Relaxed crystal structures

Ti3C2 (P-3m1), no spin, relaxed in r2SCAN:
{"group": "P-3m1", "cell": {"a": 3.089, "c": 7.311}, "sites": [["Ti", "1a", 0, 0, 0], ["Ti", "2d", "1/3", "2/3", 0.3206], ["C", "2d", "1/3", "2/3", 0.8235]]}

Nb2C (P42/mnm), relaxed in r2SCAN:
{"group": "P4_2/mnm", "cell": {"a": 5.162, "c": 3.215}, "sites": [["Nb", "4f", 0.2956, 0.2956, 0], ["C", "2a", 0, 0, 0]]}

Nb2C (Pnnm), no spin, relaxed in r2SCAN:
{"group": "Pnnm", "cell": {"a": 4.937, "b": 5.531, "c": 3.079}, "sites": [["Nb", "4g", 0.2418, 0.3467, 0], ["C", "2a", 0, 0, 0]]}

Ti5Nb2 (C2/c), relaxed in r2SCAN:
{"group": "C2/c", "cell": {"a": 16.966, "b": 5.344, "c": 5.442, "beta": 94.17}, "sites": [["Ti", "4e", 0, 0.1175, 0.25], ["Ti", "8f", 0.1436, 0.1095, 0.517], ["Ti", "8f", 0.2144, 0.4031, 0.1649], ["Nb", "8f", 0.0722, 0.3729, 0.8795]]}

Ti2C (Pnma), relaxed in r2SCAN:
{"group": "Pnma", "cell": {"a": 10.117, "b": 3.132, "c": 5.018}, "sites": [["Ti", "4c", 0.0199, 0.25, 0.2404], ["Ti", "4c", 0.2276, 0.25, 0.8552], ["C", "4c", 0.3716, 0.25, 0.5537]]}
